Relaxed surfaces of GeNiCu2 (Pmmn)

Miller indices refer to the conventional cell with roughly a = 5.1 Å, b = 4.2 Å, c = 4.5 Å. A slab's termination, or an adsorbate's site, needn't be the most stable one. Unless it was free, the lattice is the bulk crystal's, which may come from another functional.

A (201) slab (20 Cu, 10 Ge and 10 Ni atoms), relaxed in r2SCAN:
40
Lattice="4.1111 0 0 0 10.5009 0 0 0 23.6079" pbc="T T F"
Ge 2.056 0.359 7.155
Cu 2.056 2.897 7.153
Cu 2.056 8.16 7.276
Ni 2.056 5.546 7.381
Cu 0 4.139 7.649
Ge 0 6.792 7.565
Cu 0 9.48 7.65
Ni 0 1.485 7.784
Ge 2.056 4.274 9.289
Ni 2.056 9.644 9.325
Cu 2.056 1.699 9.358
Cu 2.056 6.961 9.404
Cu 0 8.198 9.842
Ge 0 0.328 9.95
Cu 0 2.966 9.931
Ni 0 5.532 9.887
Cu 2.056 0.49 11.52
Ni 2.056 3.173 11.511
Cu 2.056 5.714 11.546
Ge 2.056 8.333 11.469
Cu 0 1.723 12.088
Ge 0 4.381 12.139
Cu 0 6.999 12.062
Ni 0 9.54 12.097
Ge 2.056 1.884 13.658
Ni 2.056 7.181 13.721
Cu 2.056 9.748 13.677
Cu 2.056 4.515 13.766
Cu 0 5.752 14.204
Cu 0 0.513 14.25
Ni 0 3.069 14.283
Ge 0 8.44 14.319
Ni 2.056 0.727 15.824
Cu 2.056 3.233 15.958
Ge 2.056 5.921 16.043
Cu 2.056 8.574 15.958
Ni 0 7.168 16.226
Cu 0 4.554 16.332
Ge 0 1.854 16.452
Cu 0 9.816 16.455

A (001) slab (12 Cu, 6 Ge and 6 Ni atoms), relaxed in r2SCAN:
24
Lattice="4.1111 0 0 0 4.9868 0 0 0 26.741" pbc="T T F"
Ge 0 0 7.264
Ni 0 2.493 7.313
Cu 2.056 1.247 8.03
Cu 2.056 3.74 8.03
Cu 0 1.242 9.497
Cu 0 3.745 9.497
Ni 2.056 0 10.399
Ge 2.056 2.493 10.377
Ni 0 2.493 11.72
Ge 0 0 11.804
Cu 2.056 1.24 12.679
Cu 2.056 3.746 12.679
Cu 0 1.253 14.062
Cu 0 3.734 14.062
Ge 2.056 2.493 14.937
Ni 2.056 0 15.021
Ni 0 2.493 16.342
Ge 0 0 16.364
Cu 2.056 1.251 17.244
Cu 2.056 3.736 17.244
Cu 0 1.246 18.711
Cu 0 3.74 18.711
Ni 2.056 0 19.428
Ge 2.056 2.493 19.477

A (012) slab (24 Cu, 12 Ge and 12 Ni atoms), relaxed in r2SCAN:
48
Lattice="4.9868 0 0 0 9.4316 0 0 0 24.4713" pbc="T T F"
Ge 2.493 1.021 7.088
Ni 0 0.83 7.194
Cu 1.245 5.69 7.19
Cu 3.741 5.69 7.19
Ge 0 7.843 7.265
Ni 2.493 8.053 7.307
Cu 1.211 3.131 7.364
Cu 3.775 3.131 7.364
Ge 2.493 4.535 9.035
Cu 1.249 9.291 9.143
Cu 3.737 9.291 9.143
Ni 0 4.556 9.154
Cu 1.24 6.838 9.346
Cu 3.747 6.838 9.346
Ge 0 2.056 9.354
Ni 2.493 2.11 9.391
Cu 1.238 3.448 11.137
Cu 3.749 3.448 11.137
Ge 2.493 8.183 11.11
Ni 2.493 5.693 11.227
Ni 0 8.167 11.165
Cu 1.245 0.98 11.372
Cu 3.741 0.98 11.372
Ge 0 5.677 11.355
Ge 2.493 2.34 13.116
Cu 1.248 7.036 13.099
Cu 3.739 7.036 13.099
Ni 0 2.324 13.244
Cu 1.256 4.568 13.334
Cu 3.731 4.568 13.334
Ni 2.493 9.281 13.306
Ge 0 9.266 13.362
Cu 1.254 1.178 15.125
Cu 3.733 1.178 15.125
Ni 0 5.907 15.08
Ge 2.493 5.961 15.118
Ni 2.493 3.461 15.317
Cu 1.244 8.157 15.328
Cu 3.743 8.157 15.328
Ge 0 3.482 15.437
Cu 1.282 4.886 17.107
Cu 3.705 4.886 17.107
Ge 2.493 0.173 17.207
Ni 0 9.395 17.164
Cu 1.248 2.327 17.281
Cu 3.739 2.327 17.281
Ni 2.493 7.187 17.278
Ge 0 6.995 17.384
